Relaxed point defects in SrAl2Te4 (Fddd)

Each is one defect in a periodic cell, named by the atoms that it adds and removes. Nearby atoms may have rearranged, and its site needn't be the most stable one. Unless it was free, the lattice is the bulk crystal's, which may come from another functional.

Te in place of one Sr atom (Al16Sr7Te33, charge -4), loosely relaxed in r2SCAN+rVV10:
56
Lattice="0 -11.5429 6.9154 0 -11.5429 -6.9154 11.6853 0 6.9154" pbc="T T T"
Al 0.014 -11.923 -5.329
Te 0.102 -9.921 -3.728
Te 3.853 -11.538 -3.387
Sr 2.862 -14.397 -1.687
Al 5.855 -11.279 -1.678
Te 1.33 -8.123 -0.496
Te 0.018 -15.26 -0.132
Te 5.804 -13.397 -0.086
Te 2.004 -11.681 0.035
Te 9.697 -11.539 -0.05
Te 3.721 -17.29 0.091
Te 5.891 -9.38 0.119
Te 3.82 -5.677 0.179
Al 0.045 -12.934 1.11
Al 5.874 -4.435 1.178
Al 5.715 -17.068 1.809
Sr 2.879 -20.212 1.853
Sr 3.019 -8.788 1.984
Sr 8.85 -8.502 2.186
Al 5.836 -12.792 2.437
Te 9.56 -5.321 3.231
Te 5.746 -19.184 3.374
Te 1.789 -17.345 3.432
Te 11.664 -13.797 3.373
Te 0.007 -9.443 3.4
Te 9.562 -17.382 3.48
Te 7.858 -11.536 3.528
Te 5.761 -15.166 3.59
Te 3.84 -11.578 3.602
Te 5.778 -7.853 3.607
Te 1.963 -5.84 3.555
Te 0.039 -13.493 3.678
Te 5.758 -3.845 3.719
Al 11.571 -18.648 4.578
Al 5.852 -10.268 4.721
Sr 2.827 -14.559 5.25
Al 0.039 -11.321 5.176
Al 11.352 -6.429 5.165
Sr 8.726 -2.821 5.246
Sr 8.791 -14.432 5.251
Al 5.794 -5.92 5.381
Te 9.463 -8.269 5.531
Al 5.732 -18.548 5.878
Al 11.422 -10.108 5.867
Te 11.55 -4.202 6.716
Te 7.807 -17.314 6.936
Te 2.045 -11.669 6.886
Te 5.867 -13.596 6.996
Te 11.593 -19.266 7.12
Te 9.675 -11.701 7.108
Te 7.712 -5.539 7.084
Te 5.854 -9.58 7.209
Al 11.61 -17.066 8.602
Al 5.908 -11.682 8.781
Al 11.596 -4.678 9.271
Te 7.864 -11.475 10.49

Te in place of one Sr atom (Al16Sr7Te33, charge +1, atomic moments summing to 0.6 μB), loosely relaxed in r2SCAN+rVV10:
56
Lattice="0 -11.5429 6.9154 0 -11.5429 -6.9154 11.6853 0 6.9154" pbc="T T T"
Te 3.808 -11.57 -3.501
Al 5.784 -11.346 -1.76
Al 0.033 -5.963 -1.818
Sr 2.854 -14.457 -1.741
Al 0.057 -10.196 -1.1
Te 5.779 -13.451 -0.159
Te 0.042 -3.867 -0.195
Te 3.812 -5.804 -0.055
Te 3.816 -17.335 0
Te 9.653 -11.552 -0.002
Te 2.051 -11.524 -0.021
Te 5.834 -9.435 -0.006
Te 0.077 -7.829 0.001
Al 5.83 -4.552 1.089
Al 0.058 -12.733 1.181
Al 5.858 -17.1 1.647
Al 11.678 -11.775 1.675
Sr 8.743 -8.663 1.719
Sr 2.956 -8.647 1.716
Sr 2.931 -20.172 1.759
Al 5.825 -12.792 2.365
Te 5.923 -19.214 3.249
Te 9.608 -17.412 3.302
Te 11.667 -9.659 3.277
Te 2.017 -17.259 3.376
Te 5.819 -15.206 3.436
Te 11.636 -13.703 3.434
Te 7.917 -11.592 3.434
Te 5.847 -7.907 3.459
Te 2.004 -5.816 3.481
Te 9.665 -5.786 3.465
Te 3.854 -11.486 3.553
Te 5.795 -3.895 3.614
Te 0.028 -13.441 3.665
Al 11.613 -18.566 4.54
Al 5.962 -10.277 4.581
Sr 8.706 -14.545 5.086
Sr 2.962 -14.419 5.198
Al 5.826 -5.996 5.221
Sr 8.739 -2.953 5.234
Al 5.868 -18.592 5.785
Te 7.88 -17.332 6.922
Te 11.567 -15.094 6.915
Te 5.876 -13.699 6.894
Te 2.006 -11.474 6.901
Te 7.852 -5.826 6.875
Te 9.669 -11.4 7.036
Te 11.649 -19.172 7.07
Te 6.054 -9.689 7.182
Te 8.83 -8.956 8.572
Al 11.639 -17.046 8.661
Al 5.863 -11.87 8.726
Al 11.681 -4.57 9.225
Te 11.562 -9.423 10.297
Te 7.834 -11.652 10.443
Al 11.64 -11.317 12.142

Te in place of one Sr atom (Al16Sr7Te33, charge +3, atomic moments summing to 0.6 μB), relaxed in r2SCAN+rVV10:
56
Lattice="0 -11.5429 6.9154 0 -11.5429 -6.9154 11.6853 0 6.9154" pbc="T T T"
Te 3.746 -11.446 -3.527
Al 0.071 -18.61 -2.415
Al 5.776 -11.268 -1.796
Sr 2.898 -14.429 -1.745
Al 0.067 -10.281 -0.976
Te 5.788 -13.411 -0.211
Te 0.124 -3.903 -0.198
Te 3.849 -17.523 0.026
Te 0.068 -15.173 0.044
Te 2.098 -11.547 0.006
Te 9.611 -11.546 -0.038
Te 5.79 -9.402 -0.01
Te 3.862 -5.774 -0.023
Te 0.01 -7.885 0.051
Al 5.861 -4.519 1.134
Al 0.06 -12.769 1.154
Al 11.582 -11.939 1.625
Al 5.872 -17.098 1.681
Sr 8.609 -8.648 1.694
Sr 2.949 -8.658 1.753
Te 2.195 -20.352 1.871
Al 5.852 -12.766 2.317
Al 0.055 -4.593 2.334
Te 5.722 -19.2 3.266
Te 11.515 -9.791 3.276
Te 2.011 -17.59 3.407
Te 5.9 -15.173 3.421
Te 5.839 -7.867 3.429
Te 9.693 -17.349 3.473
Te 11.682 -13.741 3.453
Te 3.849 -11.533 3.499
Te 7.917 -11.529 3.454
Te 2.104 -5.796 3.496
Te 9.639 -5.778 3.49
Te 0.11 -13.437 3.688
Te 5.816 -3.86 3.656
Al 5.873 -10.248 4.551
Sr 3.086 -14.444 5.174
Sr 8.79 -14.441 5.196
Al 5.875 -6.004 5.23
Al 11.652 -6.047 5.151
Sr 8.765 -2.879 5.184
Al 5.903 -18.554 5.778
Te 7.921 -17.292 6.925
Te 5.875 -13.655 6.932
Te 9.689 -11.553 6.938
Te 7.881 -5.74 6.912
Te 1.982 -11.371 7.004
Te 11.605 -19.17 7.142
Te 5.833 -9.616 7.075
Sr 8.73 -8.629 8.624
Al 5.805 -11.72 8.659
Al 11.637 -17.021 8.751
Te 11.681 -9.443 10.338
Te 7.79 -11.485 10.368
Al 11.64 -11.278 12.145

Te in place of one Sr atom (Al16Sr7Te33, charge -1, atomic moments summing to 0.6 μB), loosely relaxed in r2SCAN+rVV10:
56
Lattice="0 -11.5429 6.9154 0 -11.5429 -6.9154 11.6853 0 6.9154" pbc="T T T"
Al 0.066 -11.892 -5.343
Te 0.012 -13.761 -3.552
Te 3.805 -11.561 -3.48
Te 2.051 -8.084 -3.366
Al 0.296 -6.238 -1.932
Sr 2.956 -14.467 -1.778
Al 5.797 -11.337 -1.802
Te 0.104 -4.058 -0.273
Te 5.857 -13.436 -0.196
Te 3.817 -17.318 -0.054
Te 3.826 -5.781 -0.069
Te 2.028 -11.584 -0.024
Te 9.701 -11.596 -0.046
Te 5.814 -9.409 -0.041
Te 0.01 -19.254 0.179
Al 5.843 -4.513 1.07
Al 5.798 -17.094 1.633
Sr 8.699 -8.638 1.626
Sr 2.911 -8.672 1.706
Al 5.846 -12.807 2.326
Al 0.037 -4.626 2.265
Te 2.065 -16.724 3.137
Te 5.776 -19.185 3.245
Te 9.658 -17.342 3.405
Te 5.87 -15.188 3.437
Te 7.895 -11.552 3.388
Te 11.426 -9.869 3.357
Te 5.853 -7.901 3.431
Te 3.859 -11.52 3.467
Te 9.796 -5.917 3.485
Te 2.025 -5.849 3.478
Te 0.042 -13.471 3.618
Te 5.887 -3.903 3.594
Al 11.648 -18.617 4.586
Al 5.907 -10.278 4.585
Sr 8.754 -14.426 5.104
Al 0.065 -11.353 5.226
Al 5.825 -6 5.217
Sr 8.818 -2.971 5.172
Sr 3.009 -14.299 5.328
Al 5.875 -18.558 5.744
Al 11.617 -10.338 5.948
Te 11.61 -15.172 6.788
Te 7.884 -17.287 6.899
Te 5.909 -13.643 6.923
Te 2.066 -11.453 6.917
Te 7.852 -5.795 6.889
Te 9.596 -11.61 7.002
Te 11.592 -7.936 6.977
Te 5.834 -9.619 7.078
Al 11.681 -12.839 8.008
Al 11.594 -17.084 8.53
Al 5.819 -11.702 8.682
Sr 8.698 -8.681 8.671
Te 7.841 -11.561 10.399
Te 11.678 -9.461 10.36

Te in place of one Sr atom (Al16Sr7Te33, charge -3, atomic moments summing to 0.5 μB), loosely relaxed in r2SCAN+rVV10:
56
Lattice="0 -11.5429 6.9154 0 -11.5429 -6.9154 11.6853 0 6.9154" pbc="T T T"
Te 3.777 -11.566 -3.528
Te 2.314 -7.836 -2.217
Sr 2.949 -14.471 -1.804
Al 5.74 -11.32 -1.826
Al 0.258 -6.371 -1.716
Te 0.164 -4.118 -0.278
Te 3.869 -17.328 -0.154
Te 5.812 -13.404 -0.196
Te 1.927 -11.574 -0.119
Te 9.629 -11.647 -0.081
Te 5.822 -9.372 -0.077
Te 3.96 -5.602 0.035
Te 0.073 -19.285 0.184
Al 5.998 -4.406 1.092
Sr 2.739 -8.564 1.294
Al 5.77 -17.083 1.614
Al 11.637 -11.878 1.618
Al 0.159 -17.132 1.702
Sr 8.748 -8.663 1.666
Al 5.781 -12.764 2.327
Al 0.051 -4.655 2.265
Te 2.311 -16.655 3.024
Te 11.396 -9.866 3.238
Te 5.819 -19.143 3.251
Te 5.849 -7.879 3.347
Te 9.681 -17.375 3.394
Te 5.943 -15.158 3.402
Te 11.682 -13.806 3.36
Te 7.835 -11.548 3.382
Te 3.782 -11.438 3.391
Te 2.046 -5.901 3.426
Te 9.94 -5.921 3.495
Te 0.002 -13.464 3.598
Te 5.992 -3.84 3.615
Al 5.849 -10.24 4.533
Al 11.677 -18.646 4.595
Sr 8.799 -14.459 5.106
Sr 2.999 -14.308 5.176
Al 0.02 -11.381 5.227
Al 5.897 -5.997 5.15
Sr 8.861 -3.003 5.185
Al 5.878 -18.487 5.753
Al 11.488 -10.365 5.782
Te 11.66 -15.245 6.81
Te 7.962 -17.293 6.904
Te 5.935 -13.59 6.856
Te 1.988 -11.58 6.93
Te 7.859 -5.788 6.892
Te 9.55 -11.713 6.978
Te 5.769 -9.596 7.045
Te 11.171 -8.084 7.046
Al 11.658 -12.888 7.974
Al 5.792 -11.691 8.64
Sr 8.571 -8.765 8.771
Te 7.793 -11.593 10.388
Te 11.651 -9.487 10.376

Te in place of one Al atom (Al15Sr8Te33, charge +3), loosely relaxed in r2SCAN+rVV10:
56
Lattice="0 -11.5429 6.9154 0 -11.5429 -6.9154 11.6853 0 6.9154" pbc="T T T"
Te 0.136 -11.819 -5.267
Te 3.814 -11.564 -3.491
Al -0.001 -5.904 -1.841
Sr 3.009 -14.464 -1.672
Al 5.751 -11.29 -1.695
Te 9.705 -11.48 -0.267
Te 5.786 -13.397 -0.081
Te 0.006 -3.836 -0.114
Te 3.83 -17.324 0.031
Te 2.059 -11.565 0.034
Te 3.787 -5.77 0
Te 5.773 -9.4 0.066
Al 5.803 -4.514 1.147
Sr 3.014 -20.166 1.73
Al 5.847 -17.112 1.696
Sr 2.887 -8.557 1.684
Sr 8.66 -8.593 1.704
Al 0.003 -4.596 2.394
Al 5.81 -12.887 2.465
Te 5.87 -19.204 3.318
Te 1.997 -17.31 3.356
Te 7.838 -11.543 3.404
Te 11.641 -9.601 3.404
Te 9.674 -5.74 3.389
Te 9.634 -17.315 3.486
Te 5.803 -15.247 3.527
Te 0.022 -13.57 3.525
Te 5.837 -7.846 3.482
Te 2.039 -5.791 3.518
Te 3.755 -11.348 3.697
Te 5.83 -3.859 3.667
Te 11.627 -13.767 3.765
Al 11.67 -18.606 4.551
Al 5.96 -10.173 4.643
Al 0.047 -11.361 4.902
Sr 2.937 -14.599 5.163
Sr 8.735 -2.942 5.159
Sr 8.602 -14.442 5.263
Al 5.855 -5.966 5.269
Al 5.828 -18.556 5.833
Al 11.66 -10.41 5.908
Te 2.323 -11.466 6.309
Te 11.651 -15.197 6.716
Te 11.676 -7.899 6.745
Te 7.871 -5.738 6.933
Te 7.842 -17.294 6.964
Te 5.811 -13.654 6.965
Te 9.604 -11.58 6.992
Te 11.676 -19.313 7.068
Te 5.937 -9.647 7.178
Al 11.683 -12.855 7.948
Al 11.669 -17.167 8.584
Sr 8.785 -8.592 8.637
Al 5.888 -11.783 8.748
Te 11.68 -9.38 10.187
Te 7.867 -11.454 10.583

Te in place of one Al atom (Al15Sr8Te33, charge +2, atomic moments summing to 0.6 μB), relaxed in r2SCAN+rVV10:
56
Lattice="0 -11.5429 6.9154 0 -11.5429 -6.9154 11.6853 0 6.9154" pbc="T T T"
Te 0.049 -11.835 -5.285
Te 3.799 -11.568 -3.5
Al 0.009 -5.916 -1.798
Sr 2.992 -14.469 -1.659
Al 5.768 -11.306 -1.749
Te 9.6 -11.398 -0.31
Te 5.825 -13.409 -0.135
Te 0.011 -7.897 -0.111
Te 0.009 -3.828 -0.105
Te 3.836 -17.318 0.031
Te 2.054 -11.567 0.025
Te 5.794 -9.409 0.016
Te 3.79 -5.775 -0.014
Al 0.006 -12.848 1.074
Al 5.803 -4.524 1.134
Sr 2.998 -20.167 1.711
Al 5.86 -17.097 1.691
Sr 2.923 -8.607 1.708
Sr 8.668 -8.605 1.715
Al 5.82 -12.817 2.4
Al 0.01 -4.578 2.407
Te 5.871 -19.202 3.298
Te 0.009 -9.37 3.316
Te 2.007 -17.31 3.407
Te 7.884 -11.55 3.404
Te 11.669 -9.594 3.386
Te 9.672 -5.768 3.447
Te 9.635 -17.318 3.476
Te 5.835 -15.201 3.475
Te 5.831 -7.875 3.47
Te 2.045 -5.799 3.514
Te 0.019 -13.52 3.582
Te 3.797 -11.461 3.582
Te 5.823 -3.875 3.654
Te 11.661 -13.8 3.785
Al 11.67 -18.585 4.571
Al 5.919 -10.243 4.586
Al 0.026 -11.317 4.985
Sr 2.959 -14.514 5.159
Sr 8.734 -2.925 5.158
Sr 8.644 -14.454 5.254
Al 5.847 -5.986 5.253
Al 5.835 -18.556 5.817
Al 11.671 -10.387 5.899
Te 2.201 -11.414 6.521
Te 11.66 -15.219 6.835
Te 5.82 -13.669 6.944
Te 7.869 -5.758 6.913
Te 7.849 -17.303 6.963
Te 9.625 -11.582 6.982
Te 11.668 -19.275 7.092
Te 5.911 -9.656 7.12
Al 11.67 -17.142 8.648
Sr 8.78 -8.616 8.633
Al 5.854 -11.774 8.708
Te 7.848 -11.493 10.479

Sr in place of one Te atom (Al16Sr9Te31, charge +2), relaxed in r2SCAN+rVV10:
56
Lattice="0 -11.5429 6.9154 0 -11.5429 -6.9154 11.6853 0 6.9154" pbc="T T T"
Te 3.776 -11.391 -3.533
Sr 0.25 -8.599 -2.862
Al 0.003 -18.672 -2.191
Sr 2.887 -14.392 -1.786
Al 5.779 -11.255 -1.816
Al 0.035 -5.615 -1.579
Te 1.899 -11.486 -0.273
Te 5.78 -13.349 -0.206
Te 5.641 -9.346 -0.073
Te 3.869 -17.166 -0.006
Te 3.774 -5.698 0.043
Te 9.694 -11.484 0.127
Te 0.019 -3.633 0.053
Te 0.036 -7.625 0.19
Te 0.002 -19.281 0.425
Al 5.819 -4.446 1.119
Sr 3.259 -20.135 1.288
Sr 8.462 -8.645 1.445
Al 5.889 -16.998 1.688
Sr 2.915 -8.641 1.796
Al 0.009 -17.05 1.853
Al 0.027 -5.511 1.907
Al 11.625 -11.614 2.03
Al 5.829 -12.729 2.317
Te 5.845 -19.125 3.247
Te 11.625 -13.874 3.41
Te 7.9 -11.466 3.374
Te 5.838 -7.817 3.441
Te 2.034 -17.353 3.548
Te 9.681 -17.422 3.541
Te 5.843 -15.106 3.454
Te 3.812 -11.484 3.476
Te 0.023 -9.464 3.535
Te 2.027 -5.877 3.588
Te 9.729 -5.936 3.592
Te 5.859 -3.814 3.635
Te 0.021 -13.423 3.658
Al 5.883 -10.224 4.491
Al 11.571 -11.721 4.857
Sr 8.726 -14.439 5.169
Al 5.89 -5.923 5.229
Sr 2.983 -14.326 5.264
Al 0.007 -11.341 5.338
Sr 8.724 -2.799 5.259
Al 5.767 -18.477 5.771
Te 9.679 -11.569 6.758
Te 7.83 -17.256 6.897
Te 5.849 -13.61 6.913
Te 7.898 -5.713 6.928
Te 11.67 -15.196 6.978
Te 6.063 -9.638 7.014
Te 1.946 -11.491 7.118
Al 11.68 -12.75 8.011
Al 5.847 -11.706 8.668
Sr 8.813 -8.654 8.702
Te 7.835 -11.492 10.391

Sr in place of one Te atom (Al16Sr9Te31, charge +4), relaxed in r2SCAN+rVV10:
56
Lattice="0 -11.5429 6.9154 0 -11.5429 -6.9154 11.6853 0 6.9154" pbc="T T T"
Te 0.132 -13.673 -3.467
Te 3.91 -11.541 -3.534
Al 0.056 -5.906 -1.794
Al 5.88 -11.272 -1.735
Sr 2.907 -14.426 -1.249
Te 5.889 -13.416 -0.219
Te 0.154 -3.734 -0.189
Te 3.862 -5.693 -0.101
Te 3.87 -17.345 0.028
Te 9.551 -11.472 -0.032
Te 2.015 -11.447 0.007
Te 5.827 -9.355 -0.008
Te 0.09 -7.75 0.023
Te 0.003 -19.235 0.162
Al 5.949 -4.542 1.076
Al 5.932 -17.103 1.643
Sr 2.985 -8.58 1.687
Sr 8.732 -8.508 1.718
Sr 2.985 -20.127 1.788
Sr 2.974 -2.932 1.778
Al 5.933 -12.809 2.289
Al 10.648 -11.689 2.307
Te 5.924 -19.197 3.262
Te 11.682 -9.57 3.313
Te 2.018 -17.326 3.368
Te 9.562 -17.242 3.426
Te 6.012 -15.186 3.396
Te 7.994 -11.575 3.407
Te 3.964 -11.487 3.443
Te 0.088 -9.258 3.397
Te 5.863 -7.822 3.406
Te 1.978 -5.684 3.515
Te 9.686 -5.715 3.497
Te 5.772 -3.846 3.597
Al 5.94 -10.173 4.534
Al 11.571 -18.453 4.609
Sr 3.056 -14.499 4.644
Sr 8.801 -14.407 5.233
Al 5.851 -5.971 5.222
Sr 8.764 -2.921 5.176
Al 5.932 -18.523 5.763
Al 11.668 -10.158 5.871
Te 7.906 -5.747 6.833
Te 7.958 -17.263 6.895
Te 11.633 -15.189 6.917
Te 5.718 -13.638 6.875
Te 9.639 -11.479 6.919
Te 5.886 -9.596 7.059
Al 11.665 -12.766 7.958
Al 5.945 -11.695 8.605
Sr 8.852 -8.547 8.556
Al 11.639 -17.11 8.663
Al 11.578 -4.557 9.212
Te 7.931 -11.477 10.418
Te 11.68 -13.383 10.504
Al 10.69 -11.219 11.487

Sr in place of one Te atom (Al16Sr9Te31, charge -2), loosely relaxed in r2SCAN+rVV10:
56
Lattice="0 -11.5429 6.9154 0 -11.5429 -6.9154 11.6853 0 6.9154" pbc="T T T"
Te 3.777 -11.459 -3.538
Sr 0.07 -8.637 -3.102
Sr 2.853 -14.431 -1.81
Al 5.78 -11.3 -1.816
Al 0.023 -5.785 -1.488
Te 5.825 -13.411 -0.221
Te 3.864 -17.259 -0.051
Te 9.594 -11.534 -0.136
Te 5.607 -9.37 -0.092
Te 0.036 -7.878 0.019
Te 3.795 -5.747 -0.012
Te -0.001 -3.655 -0.037
Te 2.054 -11.803 0.139
Te 0.05 -19.526 0.652
Al 0.016 -13.074 1.134
Al 5.831 -4.512 1.088
Sr 3.214 -20.244 1.32
Sr 8.552 -8.776 1.388
Al 5.891 -17.045 1.642
Al 0.02 -17.211 1.843
Sr 2.748 -8.632 1.78
Al 11.499 -11.239 1.923
Al 5.833 -12.753 2.302
Te 5.926 -19.183 3.194
Te 9.521 -17.187 3.265
Te 2.147 -5.609 3.313
Te 5.784 -15.142 3.421
Te 7.929 -11.509 3.362
Te 5.809 -7.872 3.382
Te 11.635 -13.539 3.48
Te 3.843 -11.507 3.494
Te 2.02 -17.353 3.585
Te 9.71 -5.866 3.599
Te 5.893 -3.838 3.597
Te 0.03 -13.453 3.708
Te 0.042 -9.201 3.661
Al 5.912 -10.261 4.488
Al 11.679 -18.141 4.951
Sr 8.781 -14.473 5.115
Al 0.009 -11.233 5.236
Al 5.887 -5.966 5.168
Sr 8.794 -2.846 5.208
Sr 2.9 -14.351 5.264
Al 11.634 -11.281 5.359
Al 5.791 -18.502 5.711
Te 11.673 -15.456 6.82
Te 7.856 -17.314 6.874
Te 5.819 -13.664 6.884
Te 7.882 -5.754 6.871
Te 1.958 -11.533 6.976
Te 6.111 -9.664 7.015
Te 9.608 -11.858 7.111
Al 5.851 -11.75 8.648
Sr 9.012 -8.657 8.693
Al 11.672 -4.481 9.367
Te 7.815 -11.521 10.38

Sr in place of one Te atom (Al16Sr9Te31, charge +3, atomic moments summing to 0.4 μB), relaxed in r2SCAN+rVV10:
56
Lattice="0 -11.5429 6.9154 0 -11.5429 -6.9154 11.6853 0 6.9154" pbc="T T T"
Te 3.882 -11.545 -3.494
Te 0.258 -13.706 -3.411
Al 5.918 -11.278 -1.769
Al 0.046 -5.91 -1.793
Sr 2.933 -14.416 -1.254
Te 5.915 -13.389 -0.196
Te 0.163 -3.749 -0.177
Te 3.865 -5.699 -0.098
Te 3.869 -17.339 0.028
Te 9.63 -11.503 -0.032
Te 2.016 -11.446 -0.009
Te 5.849 -9.358 -0.03
Te 0.083 -7.757 0.015
Al 5.946 -4.513 1.061
Al 5.936 -17.087 1.635
Sr 2.997 -8.586 1.67
Sr 8.734 -8.563 1.726
Sr 2.955 -20.141 1.817
Sr 2.99 -2.923 1.78
Al 5.936 -12.746 2.318
Al 10.603 -11.798 2.362
Te 5.923 -19.172 3.267
Te 11.682 -9.623 3.295
Te 2.009 -17.333 3.371
Te 9.586 -17.238 3.42
Te 6.017 -15.162 3.377
Te 3.876 -11.499 3.407
Te 0.145 -9.253 3.38
Te 5.842 -7.843 3.414
Te 7.952 -11.499 3.489
Te 2.019 -5.711 3.517
Te 9.679 -5.719 3.497
Te 0.013 -13.355 3.595
Te 5.789 -3.838 3.593
Al 11.599 -18.466 4.594
Sr 3.042 -14.499 4.637
Al 5.832 -10.201 4.579
Sr 8.822 -14.386 5.188
Al 5.843 -5.977 5.206
Sr 8.789 -2.882 5.186
Al 5.945 -18.513 5.771
Al 11.67 -10.16 5.848
Te 5.676 -13.631 6.827
Te 7.904 -5.75 6.821
Te 7.965 -17.245 6.907
Te 11.64 -15.19 6.917
Te 9.65 -11.486 6.916
Te 11.675 -19.23 7.071
Te 5.786 -9.562 7.085
Al 11.677 -12.766 7.968
Al 5.888 -11.696 8.594
Sr 8.846 -8.566 8.562
Al 11.629 -17.109 8.662
Al 11.623 -4.547 9.243
Te 7.931 -11.496 10.343
Al 10.646 -11.178 11.458

Sr in place of one Te atom (Al16Sr9Te31, charge +1, atomic moments summing to 0.4 μB), relaxed in r2SCAN+rVV10:
56
Lattice="0 -11.5429 6.9154 0 -11.5429 -6.9154 11.6853 0 6.9154" pbc="T T T"
Te 3.775 -11.424 -3.524
Sr 0.087 -8.527 -3.028
Al -0.001 -18.658 -2.227
Sr 2.845 -14.366 -1.785
Al 5.777 -11.286 -1.812
Al 0.027 -5.593 -1.579
Te 5.795 -13.381 -0.202
Te 5.638 -9.365 -0.077
Te 3.856 -17.204 -0.01
Te 1.982 -11.584 -0.036
Te 9.666 -11.508 0.028
Te 3.782 -5.716 0.026
Te 0.023 -7.657 0.135
Te 0.022 -3.626 0.088
Al 5.825 -4.467 1.112
Al 0.011 -12.831 1.155
Sr 3.205 -20.208 1.306
Sr 8.494 -8.716 1.395
Al 5.879 -17.017 1.68
Al 0.006 -17.043 1.82
Sr 2.9 -8.673 1.782
Al 0.024 -5.558 1.863
Al 11.621 -11.32 2.006
Al 5.862 -12.739 2.318
Te 5.837 -19.148 3.239
Te 7.931 -11.47 3.39
Te 5.851 -7.842 3.427
Te 9.684 -17.392 3.517
Te 2.019 -17.339 3.529
Te 5.876 -15.123 3.453
Te 11.634 -13.587 3.476
Te 3.846 -11.505 3.483
Te 0.023 -9.462 3.506
Te 2.021 -5.862 3.559
Te 9.707 -5.842 3.563
Te 5.835 -3.831 3.63
Te 0.031 -13.47 3.703
Al 5.905 -10.241 4.501
Al 11.608 -11.485 5.102
Sr 8.787 -14.396 5.168
Al 5.872 -5.946 5.214
Sr 2.987 -14.327 5.265
Al 0.008 -11.344 5.313
Sr 8.731 -2.803 5.259
Al 5.776 -18.498 5.761
Te 7.837 -17.276 6.887
Te 11.673 -15.223 6.927
Te 5.858 -13.632 6.909
Te 7.883 -5.742 6.911
Te 9.651 -11.642 6.971
Te 1.973 -11.515 7.025
Te 6.052 -9.652 7.027
Te 11.679 -19.27 7.288
Al 5.845 -11.732 8.675
Sr 8.824 -8.676 8.699
Te 7.827 -11.509 10.398

Sr in place of one Te atom (Al16Sr9Te31, charge -1, atomic moments summing to 0.4 μB), relaxed in r2SCAN+rVV10:
56
Lattice="0 -11.5429 6.9154 0 -11.5429 -6.9154 11.6853 0 6.9154" pbc="T T T"
Te 3.768 -11.451 -3.533
Sr 0.077 -8.606 -3.176
Sr 2.855 -14.407 -1.772
Al 5.775 -11.304 -1.817
Al 0.026 -5.804 -1.483
Te 5.827 -13.409 -0.213
Te 9.607 -11.538 -0.124
Te 5.62 -9.381 -0.08
Te 3.871 -17.244 -0.014
Te 0.041 -7.925 -0.022
Te 3.776 -5.749 0.001
Te 0.007 -3.675 -0.025
Te 2.056 -11.763 0.143
Te 0.026 -19.405 0.47
Al 0.009 -12.988 1.15
Al 5.812 -4.509 1.105
Sr 3.203 -20.24 1.309
Sr 8.543 -8.768 1.383
Al 5.899 -17.044 1.668
Sr 2.784 -8.661 1.74
Al 0.013 -17.156 1.83
Al 11.545 -11.229 1.872
Al 5.854 -12.753 2.31
Te 5.907 -19.176 3.223
Te 9.594 -17.25 3.379
Te 5.835 -15.141 3.439
Te 7.942 -11.498 3.373
Te 5.812 -7.867 3.403
Te 2.076 -5.702 3.438
Te 11.644 -13.505 3.475
Te 3.858 -11.51 3.494
Te 2.011 -17.362 3.559
Te 0.023 -9.296 3.576
Te 9.718 -5.877 3.581
Te 5.86 -3.851 3.616
Te 0.032 -13.478 3.702
Al 5.919 -10.259 4.494
Al 11.67 -18.383 4.764
Sr 2.929 -14.361 5.247
Sr 8.781 -14.437 5.156
Al 0.004 -11.286 5.238
Al 5.881 -5.971 5.197
Sr 8.777 -2.849 5.206
Al 11.635 -11.195 5.379
Al 5.784 -18.512 5.744
Te 7.838 -17.304 6.899
Te 11.667 -15.357 6.876
Te 5.823 -13.665 6.898
Te 1.975 -11.532 6.939
Te 7.891 -5.758 6.888
Te 6.087 -9.668 7.023
Te 9.601 -11.802 7.116
Sr 8.959 -8.664 8.639
Al 5.844 -11.754 8.66
Al 11.683 -4.446 9.399
Te 7.812 -11.521 10.385

Al in place of one Te atom (Al17Sr8Te31, charge +1), relaxed in r2SCAN+rVV10:
56
Lattice="0 -11.5429 6.9154 0 -11.5429 -6.9154 11.6853 0 6.9154" pbc="T T T"
Al 0.071 -11.666 -5.527
Te 3.656 -11.405 -3.441
Al 0.713 -10.773 -3.283
Al 0.02 -6.02 -1.765
Sr 2.835 -14.391 -1.685
Al 5.726 -11.25 -1.723
Al 0.116 -10.342 -0.878
Te 5.813 -13.378 -0.184
Te 0.026 -3.891 -0.173
Te 9.65 -11.464 -0.12
Te 3.845 -17.214 0.03
Te 5.749 -9.334 -0.001
Te 0.041 -7.887 0.043
Te 3.772 -5.73 -0.002
Te 2.111 -11.651 0.264
Al 5.787 -4.468 1.121
Sr 2.984 -20.154 1.481
Sr 8.637 -8.605 1.605
Al 5.883 -17.03 1.69
Sr 2.923 -8.623 1.786
Al 5.91 -12.717 2.336
Al 0.059 -4.566 2.343
Te 5.845 -19.149 3.267
Te 11.622 -13.564 3.346
Te 2.008 -17.422 3.429
Te 5.919 -15.115 3.445
Te 7.972 -11.45 3.425
Te 9.686 -17.256 3.488
Te 3.906 -11.495 3.499
Te 5.833 -7.83 3.459
Te 9.674 -5.866 3.486
Te 2.034 -5.773 3.565
Te 5.775 -3.811 3.639
Al 5.926 -10.228 4.548
Al 11.665 -18.589 4.617
Sr 2.961 -14.465 5.098
Al 0.015 -11.335 5.139
Sr 8.767 -14.347 5.213
Al 5.838 -5.927 5.233
Sr 8.725 -2.888 5.174
Al 5.806 -18.48 5.784
Te 2.115 -11.559 6.709
Te 7.831 -17.233 6.924
Te 11.635 -15.229 6.899
Te 5.788 -13.619 6.912
Te 7.87 -5.742 6.898
Te 9.669 -11.55 7.034
Te 5.91 -9.588 7.075
Te 11.641 -19.275 7.155
Al 11.671 -12.872 8.07
Al 5.73 -11.697 8.639
Al 11.665 -17.12 8.695
Sr 8.793 -8.608 8.671
Te 11.684 -9.401 10.342
Te 7.679 -11.495 10.386
Te 11.646 -13.511 10.579
